Relaxed structures from a DFT study of interstitial O near the interface of amorphous HfO2 on amorphous InGaZnO4

They can include metastable forms and reference structures, such as a clean host or a free molecule. Learned potentials proposed many of the starting structures, and made any amorphous part.

A periodic cell (Ga20Hf40In20O161Zn20, charge +2), relaxed in HSE06:
261
Lattice="11 0 0 0 11 0 0 0 26.3517" pbc="T T T"
O 7.824 1.014 0.067
O 6.004 8.402 0.12
In 1.696 9.308 0.226
O 4.342 5.709 0.438
O 5.147 0.081 0.464
Ga 0.872 4.336 0.725
O 3.395 8.264 0.675
In 9.46 2.165 0.845
O 10.378 5.594 0.873
Zn 5.197 2.007 0.997
O 0.187 7.963 1.129
O 7.635 9.749 1.537
Zn 6.966 7.511 1.591
O 7.179 5.439 1.671
In 9.691 9.542 1.845
In 4.809 9.554 1.796
O 0.728 10.299 1.844
In 1.873 1.043 1.877
Zn 7.243 0.577 2.04
O 0.844 2.892 2.037
O 1.829 5.394 1.989
O 3.639 2.146 2.205
Ga 8.996 5.508 2.206
In 3.614 6.601 2.19
O 8.775 7.438 2.312
O 6.601 2.421 2.35
Ga 0.642 6.784 2.482
O 9.227 0.903 2.63
O 9.241 3.675 2.614
Zn 6.14 4.216 2.786
O 5.329 7.741 2.771
O 3.192 10.447 2.807
Zn 2.88 3.763 2.889
O 1.969 7.834 3.161
O 4.485 4.849 3.44
O 5.837 10.845 3.373
Ga 1.617 9.637 3.538
O 10.453 5.934 3.641
Zn 4.219 0.931 3.691
Zn 8.133 2.463 3.776
In 0.094 3.867 3.789
O 10.285 9.307 3.919
O 1.221 0.625 4.074
In 10.194 0.394 4.541
O 7.644 5.981 4.545
In 9.095 7.604 4.487
O 1.977 4.029 4.636
In 5.795 7.153 4.704
Ga 6.856 10.361 4.787
O 3.696 6.787 4.932
O 7.264 8.63 4.98
O 6.817 3.21 5.065
O 8.193 0.629 5.215
O 10.202 2.626 5.163
O 3.747 1.715 5.4
O 2.062 9.469 5.405
In 3.701 4.765 5.498
Ga 7.247 4.78 5.87
Zn 5.472 2.119 6.018
Ga 2.99 8.026 6.02
In 2.011 0.645 6.056
O 5.991 0.087 6.268
O 5.614 5.551 6.303
O 9.883 7.535 6.446
O 10.973 10.788 6.473
O 4.723 8.47 6.668
Zn 0.363 8.837 6.657
Ga 10.616 3.033 6.896
Ga 7.772 0.956 7.038
O 0.007 4.771 7.326
O 1.793 7.454 7.285
Ga 4.861 10.153 7.348
O 8.304 4.861 7.382
Ga 9.686 6.098 7.521
O 1.003 1.951 7.599
O 3.262 4.506 7.586
Zn 1.7 5.602 7.617
O 6.481 2.184 7.715
Zn 5.529 6.965 7.656
O 3.155 10.741 7.697
O 9.194 2.162 7.757
O 8.508 10.602 8.05
In 10.43 0.414 8.423
O 7.201 7.236 8.584
O 0.609 9.544 8.794
In 7.791 3.433 8.906
O 5.82 10.367 8.898
Zn 2.069 2.33 9.12
In 7.735 9.094 9.13
Ga 4.204 4.571 9.245
O 4.492 6.529 9.233
Ga 2.362 10.027 9.227
O 10.17 6.653 9.259
Zn 5.534 1.449 9.381
O 3.965 2.692 9.602
O 6.066 4.507 9.884
Ga 10.894 8.272 9.939
O 3.604 8.953 10.077
O 2.168 0.506 10.248
O 7.16 1.946 10.333
O 10.108 0.928 10.397
O 2.712 5.32 10.419
In 6.337 6.572 10.456
Ga 3.185 7.149 10.539
O 8.909 3.952 10.642
O 9.333 9.025 10.573
Ga 5.155 9.83 10.585
Ga 9.537 5.68 10.721
O 1.389 2.798 10.908
O 1.38 7.85 10.949
O 6.576 8.743 10.946
O 5.058 0.522 11.215
In 8.362 0.661 11.389
Zn 0.67 0.737 11.526
In 3.436 1.733 11.53
O 8.122 6.467 11.548
Ga 1.639 4.444 11.622
Zn 6.958 3.349 11.721
O 10.944 5.287 11.791
O 4.587 6.779 11.932
In 9.989 3.256 12.518
In 8.487 8.509 12.511
O 3.417 3.616 12.588
O 0.575 10.1 12.618
Ga 4.414 5.123 12.764
Ga 0.985 8.365 12.78
O 4.617 9.632 12.8
O 8.188 2.173 12.9
O 3.418 9.581 12.93
O 6.141 4.497 13.013
O 8.07 10.527 13.043
O 0.232 1.769 13.241
O 10.323 7.623 13.239
O 2.919 1.043 13.468
O 1.183 4.263 13.482
O 1.945 6.934 13.473
Zn 7.701 5.727 13.593
Zn 5.444 7.57 13.741
O 7.264 7.574 13.824
O 9.376 4.697 13.906
Hf 0.104 5.907 14.087
Zn 10.824 10.949 14.12
Hf 2.03 2.649 14.246
O 4.284 5.726 14.545
Hf 7.794 0.985 14.713
Zn 2.71 10.621 14.824
O 1.719 8.89 15.04
O 6.102 2.354 15.13
O 4.581 8.32 15.239
O 9.418 0.078 15.403
Hf 5.441 4.23 15.405
Hf 2.854 7.22 15.358
O 7.149 5.215 15.549
O 8.931 2.473 15.707
O 3.509 3.009 15.711
O 1.562 5.665 15.748
O 0.982 0.175 15.784
O 0.874 2.691 15.839
O 10.097 6.085 15.851
O 6.514 10.918 15.875
Hf 8.947 4.442 16.151
O 3.982 10.727 16.236
Hf 4.937 1.382 16.556
Hf 10.455 1.387 16.729
Hf 5.641 9.217 16.767
O 7.295 8.109 17.007
Hf 0.985 9.521 16.987
O 2.179 7.72 17.255
O 10.549 8.101 17.299
Hf 1.971 3.353 17.434
O 5.374 4.33 17.361
Hf 0.462 6.271 17.426
O 10.745 4.167 17.456
O 4.871 7.456 17.821
O 8.164 4.723 17.934
O 10.401 10.593 17.895
Hf 6.556 6.186 18.147
O 6.002 1.52 18.167
O 3.551 2.264 18.207
Hf 8.83 8.726 18.231
O 9.344 1.968 18.337
O 2.253 10.177 18.326
O 1.074 1.871 18.389
O 1.991 5.113 18.513
O 5.099 9.9 18.651
O 7.889 10.417 18.716
Hf 3.454 8.482 19.066
Hf 5.235 3.259 19.235
O 7.963 7.172 19.246
Hf 9.769 3.805 19.278
O 10.509 5.987 19.285
Hf 2.569 0.791 19.641
Hf 9.538 0.448 19.677
O 5.686 5.364 19.706
O 1.582 7.763 19.771
Hf 6.26 0.208 19.876
O 9.873 8.782 20.042
O 6.809 2.593 20.278
O 4.527 1.284 20.376
Hf 1.308 5.746 20.389
O 8.562 4.78 20.501
O 0.417 0.154 20.571
O 0.416 3.954 20.636
O 2.95 9.949 20.629
O 4.191 7.604 20.704
O 9.63 2.237 20.788
O 4.088 3.826 20.798
Hf 9.184 6.68 20.896
O 8.046 0.194 21.045
Hf 0.668 9.116 21.091
O 2.226 1.943 21.317
O 5.949 9.876 21.515
Hf 4.599 5.718 21.619
Hf 7.558 3.592 21.832
O 0.084 6.922 21.758
Hf 0.344 2.197 21.856
O 7.887 7.782 21.925
O 2.479 5.893 21.987
Hf 4.082 2.324 22.323
O 6.436 5.214 22.281
Hf 4.111 9.206 22.28
Hf 7.857 9.741 22.453
O 2.003 8.654 22.597
O 10.053 9.517 22.588
O 3.995 0.214 22.842
O 6.111 2.444 22.915
O 8.847 5.483 22.86
O 5.028 7.372 23.122
O 4.089 4.273 23.216
O 0.572 0.788 23.447
O 8.668 2.831 23.351
O 0.359 3.363 23.507
Hf 1.484 6.925 23.454
Hf 7.198 6.68 23.577
O 8.478 0.039 24.057
O 7.211 8.709 24.152
O 3.214 2.095 24.286
Hf 9.659 4.377 24.385
Hf 10.372 10.398 24.396
O 3.891 9.254 24.514
O 6.085 0.266 24.56
Hf 7.226 1.976 24.608
O 0.042 5.998 24.584
O 2.91 6.324 24.708
Hf 4.086 0.226 24.864
O 5.842 5.81 24.895
O 0.58 8.604 24.902
Hf 1.169 2.05 24.988
Hf 3.972 4.345 25.179
O 8.469 6.304 25.256
Hf 4.535 7.409 25.321
O 5.533 3.046 25.73
O 8.227 3.553 25.692
Hf 7.248 9.995 25.791
O 10.751 0.799 25.916
Hf 10.13 7.251 25.871
O 9.28 9.216 25.918
O 10.741 3.32 25.953
O 2.237 3.674 26.004
O 2.338 0.371 26.112
Zn 6.854 4.829 26.226

A periodic cell (Ga20Hf40In20O161Zn20, charge -1, net moment 1 μB), relaxed in HSE06:
261
Lattice="11 0 0 0 11 0 0 0 26.3517" pbc="T T T"
O 7.924 1.075 0.045
O 6.066 8.422 0.091
In 1.726 9.34 0.229
O 4.352 5.748 0.438
O 5.205 0.099 0.476
Ga 0.848 4.343 0.72
O 3.431 8.297 0.669
In 9.588 2.117 0.926
O 10.382 5.615 0.864
Zn 5.239 2.036 1.02
O 0.196 7.985 1.117
O 7.668 9.786 1.502
Zn 6.978 7.483 1.57
O 7.185 5.411 1.685
In 4.847 9.568 1.802
O 0.753 10.296 1.846
In 1.89 1.035 1.925
In 9.707 9.556 1.862
Zn 7.284 0.599 2.042
O 0.759 2.834 1.982
O 1.835 5.373 1.972
O 3.651 2.138 2.204
Ga 9 5.501 2.205
In 3.632 6.608 2.218
O 8.783 7.442 2.292
O 6.64 2.41 2.37
Ga 0.641 6.769 2.449
O 9.283 0.835 2.644
O 9.242 3.655 2.625
O 5.362 7.748 2.761
O 3.212 10.431 2.819
Zn 2.946 3.777 2.862
Zn 6.221 4.199 2.938
O 1.976 7.822 3.103
O 4.506 4.864 3.435
O 5.857 10.839 3.354
O 10.46 5.918 3.612
Ga 1.635 9.61 3.561
Zn 4.24 0.914 3.713
In 0.1 3.843 3.793
Zn 8.176 2.433 3.866
O 10.313 9.272 3.911
O 1.231 0.588 4.093
O 1.992 3.998 4.546
O 7.667 5.968 4.525
In 9.115 7.582 4.496
In 10.204 0.342 4.596
In 5.798 7.176 4.725
Ga 6.854 10.364 4.792
O 3.683 6.809 4.881
O 7.294 8.636 4.935
O 6.765 3.263 5.015
O 10.175 2.598 5.149
O 8.18 0.652 5.197
O 3.738 1.691 5.391
O 2.065 9.403 5.412
In 3.642 4.81 5.505
Ga 7.256 4.794 5.887
In 2.028 0.586 6.093
Zn 5.434 2.132 6.066
Ga 3.005 7.978 6.081
O 5.964 0.076 6.242
O 5.635 5.602 6.262
O 9.919 7.457 6.431
O 10.974 10.718 6.48
O 4.763 8.444 6.639
Zn 0.395 8.757 6.723
Ga 10.606 2.968 6.91
Ga 7.732 0.903 7.07
O 0.085 4.693 7.267
O 1.821 7.341 7.306
O 8.33 4.819 7.379
Ga 4.902 10.109 7.408
O 3.305 4.422 7.499
Ga 9.775 6 7.498
O 0.991 1.883 7.567
O 6.486 2.183 7.697
Zn 5.569 6.953 7.683
O 3.168 10.675 7.676
O 9.184 2.099 7.76
O 8.493 10.484 7.945
Zn 1.74 5.518 8.012
In 10.379 0.302 8.449
O 7.182 7.242 8.657
O 0.644 9.456 8.75
In 7.778 3.378 8.947
O 5.849 10.395 8.902
Zn 2.025 2.249 9.117
O 4.479 6.395 9.143
Ga 4.2 4.495 9.208
O 10.334 6.478 9.231
In 7.583 9.158 9.217
Ga 2.404 9.981 9.245
Zn 5.448 1.295 9.427
O 3.924 2.655 9.525
Ga 10.957 8.162 9.888
O 6.102 4.466 9.954
O 2.389 5.317 10.005
O 3.648 8.88 10.007
O 2.034 0.467 10.184
O 9.924 0.772 10.39
O 7.054 1.943 10.363
Ga 3.163 7.07 10.428
O 9.338 8.781 10.42
In 6.31 6.582 10.512
O 9.063 3.853 10.56
Ga 9.653 5.58 10.712
O 1.352 2.731 10.918
O 1.411 7.795 10.95
O 6.497 8.753 11.023
O 4.831 0.527 11.159
Ga 4.877 9.704 11.247
Zn 0.526 0.601 11.471
In 8.136 0.642 11.499
In 3.311 1.828 11.543
O 8.183 6.3 11.536
Ga 1.708 4.391 11.579
Zn 6.702 3.371 11.72
O 4.516 6.669 11.716
O 0.019 5.179 11.882
O 3.476 3.94 12.128
In 8.681 8.26 12.39
In 9.806 3.242 12.519
O 0.772 10.058 12.656
Ga 1.172 8.306 12.827
O 8.869 10.266 12.79
O 7.934 2.202 12.943
Ga 4.413 5.29 12.882
O 4.201 9.309 12.919
O 10.839 1.609 13.164
O 6.134 4.539 13.159
O 6.748 10.725 13.182
O 10.51 7.507 13.263
O 2.767 1.171 13.415
O 2.112 6.767 13.426
O 1.208 3.965 13.634
Zn 7.707 5.802 13.713
O 7.296 7.653 13.742
Zn 5.834 8.821 13.837
Zn 10.4 10.706 13.914
O 9.418 4.68 13.983
Hf 0.312 5.783 14.114
Zn 3.123 10.374 14.104
Hf 1.419 2.173 14.481
Hf 7.233 1.051 14.722
O 4.29 5.62 14.711
O 1.865 8.869 14.839
O 5.55 2.335 15.174
Hf 3.104 7.296 15.291
O 8.809 10.989 15.348
Hf 5.639 4.315 15.436
O 0.55 0.317 15.505
O 4.85 8.35 15.523
O 8.392 2.486 15.748
O 7.343 5.224 15.655
O 1.716 5.814 15.802
O 2.821 2.677 15.928
O 10.267 6.058 15.887
O 5.962 10.925 15.909
O 0.073 2.806 15.969
O 3.17 10.848 16.071
Hf 9.19 4.343 16.169
Hf 9.88 1.196 16.522
Hf 4.434 1.279 16.601
Hf 1.321 9.785 16.704
O 7.561 7.874 16.957
Hf 6.006 9.153 17.052
O 2.465 7.911 17.204
O 10.826 8.294 17.152
O 5.393 4.419 17.383
Hf 0.64 6.457 17.413
Hf 1.714 3.344 17.539
O 10.88 4.388 17.67
O 10.287 10.63 17.787
O 8.323 4.672 17.963
O 5.839 1.583 18.087
O 5.18 7.559 18.102
Hf 9.033 8.735 18.14
Hf 6.779 6.156 18.181
O 9.282 1.974 18.317
O 3.436 2.313 18.332
O 7.55 10.132 18.35
O 2.132 10.307 18.423
O 2.102 5.166 18.562
O 4.899 10.109 18.574
O 0.967 1.989 18.746
Hf 3.517 8.571 19.051
Hf 5.216 3.297 19.184
Hf 9.803 3.758 19.281
O 10.598 6.219 19.328
O 8.148 7.216 19.284
Hf 6.282 0.32 19.719
Hf 9.826 0.44 19.656
Hf 2.566 0.864 19.741
O 1.671 7.81 19.74
O 5.836 5.346 19.752
O 10.004 9.146 19.932
O 6.823 2.573 20.225
O 4.558 1.32 20.428
Hf 1.368 5.803 20.36
O 8.635 4.767 20.528
O 8.14 0.111 20.731
O 0.581 0.229 20.693
O 0.384 4.09 20.734
O 4.248 7.661 20.72
O 2.977 9.966 20.668
O 9.732 2.202 20.766
O 4.157 3.879 20.816
Hf 9.264 6.644 20.938
Hf 0.809 9.157 21.067
O 2.281 2.066 21.418
O 6.006 9.98 21.47
Hf 4.662 5.77 21.598
Hf 7.521 3.62 21.782
O 0.146 7.073 21.765
Hf 0.39 2.304 21.893
O 7.964 7.847 21.888
O 2.531 5.952 21.983
Hf 4.133 2.375 22.339
O 6.495 5.271 22.309
Hf 4.196 9.258 22.28
Hf 7.918 9.806 22.333
O 2.09 8.707 22.632
O 10.103 9.599 22.555
O 4.036 0.264 22.867
O 6.173 2.477 22.922
O 8.92 5.608 22.86
O 5.098 7.43 23.125
O 8.748 2.901 23.235
O 4.148 4.322 23.228
Hf 1.531 6.977 23.443
O 0.605 0.861 23.467
O 0.418 3.437 23.554
Hf 7.238 6.772 23.583
O 8.52 0.16 23.958
O 7.269 8.824 24.081
O 3.264 2.153 24.323
Hf 9.687 4.437 24.352
Hf 10.397 10.447 24.361
O 3.973 9.303 24.525
O 6.13 0.349 24.589
Hf 7.357 2 24.56
O 0.083 6.049 24.585
O 2.945 6.363 24.701
Hf 4.135 0.274 24.885
O 5.889 5.88 24.909
O 0.614 8.661 24.891
Hf 1.204 2.078 25.016
Hf 3.976 4.375 25.186
O 8.492 6.413 25.245
Hf 4.566 7.44 25.329
O 8.197 3.654 25.546
O 5.53 3.116 25.784
Hf 7.276 10.04 25.772
O 10.814 0.801 25.928
O 10.708 3.33 25.942
Hf 10.157 7.308 25.85
O 9.304 9.28 25.868
O 2.23 3.718 26.009
O 2.389 0.4 26.127
Zn 6.79 4.795 26.254

A periodic cell (Ga20Hf40In20O161Zn20, charge +2, net moment 2 μB), relaxed in HSE06:
261
Lattice="11 0 0 0 11 0 0 0 26.3517" pbc="T T T"
O 7.814 0.989 0.064
O 5.988 8.378 0.105
In 1.676 9.27 0.229
O 4.302 5.684 0.443
O 5.118 0.06 0.469
Ga 0.83 4.295 0.725
O 3.38 8.238 0.677
In 9.456 2.128 0.861
O 10.34 5.549 0.864
Zn 5.179 1.984 1.012
O 0.175 7.921 1.12
O 7.604 9.725 1.526
Zn 6.94 7.475 1.578
O 7.144 5.402 1.681
In 4.791 9.53 1.8
In 9.666 9.532 1.835
O 0.71 10.258 1.838
In 1.845 1.004 1.886
Zn 7.223 0.554 2.038
O 0.768 2.828 2.007
O 1.795 5.345 1.986
O 3.607 2.11 2.2
Ga 8.961 5.474 2.21
In 3.58 6.576 2.204
O 8.758 7.415 2.273
O 6.576 2.391 2.361
Ga 0.613 6.743 2.474
O 9.218 0.844 2.611
O 9.203 3.634 2.614
Zn 6.13 4.188 2.85
O 5.307 7.714 2.757
O 3.168 10.402 2.818
Zn 2.878 3.733 2.878
O 1.94 7.794 3.144
O 4.451 4.844 3.44
O 5.813 10.819 3.367
Ga 1.587 9.591 3.545
O 10.416 5.899 3.624
Zn 4.192 0.894 3.692
Zn 8.105 2.433 3.794
In 0.069 3.833 3.769
O 10.264 9.286 3.9
O 1.201 0.589 4.063
In 10.171 0.374 4.531
O 7.626 5.977 4.507
In 9.068 7.595 4.458
O 1.951 3.97 4.593
In 5.76 7.154 4.694
Ga 6.832 10.359 4.788
O 3.65 6.792 4.934
O 6.769 3.235 5.037
O 7.245 8.626 4.968
O 8.161 0.653 5.186
O 10.183 2.613 5.162
O 3.724 1.672 5.392
O 1.995 9.408 5.421
In 3.619 4.784 5.493
Ga 7.234 4.795 5.853
In 1.977 0.632 6.045
Zn 5.429 2.143 6.016
Ga 2.951 7.988 6.08
O 5.981 0.103 6.264
O 5.602 5.572 6.267
O 9.898 7.524 6.392
O 10.934 10.792 6.45
O 4.701 8.495 6.628
Zn 0.353 8.829 6.645
Ga 10.621 3.038 6.888
Ga 7.747 0.986 7.019
O 0.063 4.752 7.344
O 8.323 4.875 7.342
Ga 4.832 10.171 7.328
Ga 9.752 6.072 7.447
O 1.8 7.415 7.38
O 3.267 4.414 7.524
O 0.984 1.933 7.595
Zn 5.54 6.997 7.598
O 6.462 2.216 7.701
O 9.178 2.18 7.743
O 3.122 10.744 7.666
Zn 1.742 5.572 7.956
O 8.476 10.63 8.031
In 10.405 0.428 8.402
O 7.155 7.281 8.578
O 0.58 9.573 8.749
In 7.79 3.457 8.893
O 5.77 10.389 8.888
Zn 2.062 2.34 9.101
Ga 4.244 4.55 9.14
O 4.448 6.479 9.091
In 7.681 9.138 9.116
O 10.182 6.664 9.183
Ga 2.333 10.04 9.202
Zn 5.519 1.441 9.376
O 3.96 2.715 9.596
O 6.082 4.52 9.866
Ga 10.858 8.286 9.864
O 3.577 8.94 10.012
O 2.432 5.347 10.06
O 2.162 0.525 10.22
O 7.141 1.968 10.327
O 10.111 0.92 10.388
In 6.257 6.625 10.431
Ga 3.123 7.114 10.374
O 9.316 9.05 10.53
O 8.966 3.938 10.608
Ga 9.564 5.673 10.625
Ga 5.086 9.847 10.586
O 1.376 2.81 10.906
O 1.347 7.883 10.871
O 6.541 8.796 10.93
O 5.006 0.535 11.202
In 8.365 0.711 11.38
O 8.128 6.473 11.395
Zn 0.674 0.771 11.511
In 3.417 1.785 11.51
Ga 1.642 4.498 11.539
Zn 6.884 3.353 11.7
O 4.449 6.675 11.672
O 10.945 5.362 11.761
In 8.457 8.547 12.442
In 10.01 3.312 12.526
O 3.34 3.807 12.466
Ga 1.009 8.396 12.674
O 0.756 10.164 12.661
Ga 4.426 5.272 12.799
O 8.183 2.233 12.888
O 4.396 9.393 12.998
O 8.144 10.571 13.043
O 6.116 4.502 13.052
O 0.241 1.797 13.248
O 10.33 7.718 13.211
Zn 7.72 5.691 13.252
O 1.938 7.002 13.449
O 2.98 1.156 13.475
O 1.085 4.294 13.463
O 5.362 9.874 13.503
O 7.185 7.476 13.562
O 9.313 4.769 13.894
Hf 0.108 5.993 14.059
Zn 10.847 10.968 14.106
Hf 2.027 2.74 14.222
O 4.208 5.686 14.589
Hf 7.832 1.067 14.702
Zn 2.754 10.723 14.757
O 1.94 8.99 15.061
O 6.169 2.484 15.155
Hf 2.969 7.28 15.315
Zn 6.635 7.428 15.289
O 9.433 0.13 15.39
Hf 5.411 4.302 15.445
O 4.798 8.204 15.527
O 8.979 2.542 15.678
O 3.532 3.067 15.71
O 1.56 5.78 15.691
O 0.994 0.19 15.786
O 0.923 2.696 15.842
O 7.038 5.488 15.76
O 10.086 6.133 15.844
O 6.529 0.066 15.895
Hf 8.943 4.506 16.143
O 4.037 10.801 16.227
Hf 4.968 1.487 16.551
Hf 10.474 1.405 16.719
O 7.421 8.432 16.755
Hf 5.63 9.437 16.901
Hf 1.081 9.537 16.962
O 2.303 7.72 17.258
O 10.64 8.128 17.261
O 10.722 4.183 17.402
O 5.33 4.266 17.424
Hf 0.515 6.29 17.394
Hf 1.985 3.334 17.453
O 8.161 4.622 17.941
O 10.399 10.582 17.88
O 5.09 7.494 18.02
O 5.977 1.497 18.198
O 3.537 2.236 18.222
Hf 8.897 8.796 18.151
O 9.34 1.96 18.318
Hf 6.517 6.054 18.259
O 2.288 10.182 18.338
O 1.058 1.871 18.397
O 1.992 5.105 18.496
O 7.861 10.417 18.73
O 5.035 9.95 18.773
O 7.996 7.192 19.079
Hf 3.476 8.457 19.113
Hf 9.752 3.807 19.248
O 10.511 5.975 19.243
Hf 5.191 3.194 19.302
Hf 9.535 0.457 19.669
Hf 2.558 0.768 19.668
O 5.69 5.263 19.798
O 1.579 7.747 19.757
Hf 6.273 0.236 19.952
O 9.87 8.76 20.006
O 6.796 2.537 20.314
O 4.507 1.287 20.415
Hf 1.287 5.734 20.386
O 8.534 4.799 20.471
O 0.404 0.137 20.557
O 0.406 3.945 20.619
O 2.914 9.921 20.658
O 9.611 2.246 20.769
O 4.026 3.802 20.836
Hf 9.174 6.713 20.808
O 4.161 7.562 20.754
O 8.07 0.172 21.066
Hf 0.666 9.099 21.09
O 2.201 1.916 21.342
O 5.944 9.874 21.549
Hf 4.55 5.68 21.692
O 0.047 6.907 21.728
Hf 7.567 3.596 21.847
Hf 0.319 2.199 21.862
O 7.857 7.737 21.885
O 2.431 5.862 22.005
O 6.399 5.175 22.315
Hf 4.09 9.186 22.315
Hf 4.056 2.304 22.363
Hf 7.859 9.697 22.452
O 1.981 8.626 22.605
O 10.048 9.479 22.575
O 3.974 0.193 22.859
O 6.096 2.437 22.923
O 8.804 5.41 22.856
O 5.008 7.348 23.148
O 8.666 2.784 23.344
O 4.054 4.254 23.251
O 0.541 0.769 23.438
O 0.351 3.349 23.508
Hf 1.446 6.902 23.469
Hf 7.187 6.64 23.58
O 8.465 0.001 24.053
O 7.226 8.67 24.143
O 3.194 2.066 24.308
Hf 9.631 4.349 24.392
Hf 10.359 10.367 24.394
O 3.872 9.231 24.519
O 6.069 0.238 24.566
Hf 7.217 1.944 24.604
O 0.005 5.972 24.582
O 2.874 6.311 24.712
Hf 4.068 0.2 24.888
O 5.827 5.791 24.914
O 0.556 8.571 24.899
Hf 1.143 2.014 24.99
Hf 3.94 4.318 25.218
O 8.449 6.269 25.249
Hf 4.513 7.379 25.334
O 5.502 3.024 25.746
O 8.191 3.527 25.677
Hf 7.237 9.967 25.787
O 10.735 0.755 25.91
O 10.707 3.276 25.94
Hf 10.1 7.222 25.88
O 9.265 9.191 25.92
O 2.203 3.642 26.012
O 2.313 0.336 26.112
Zn 6.816 4.78 26.244
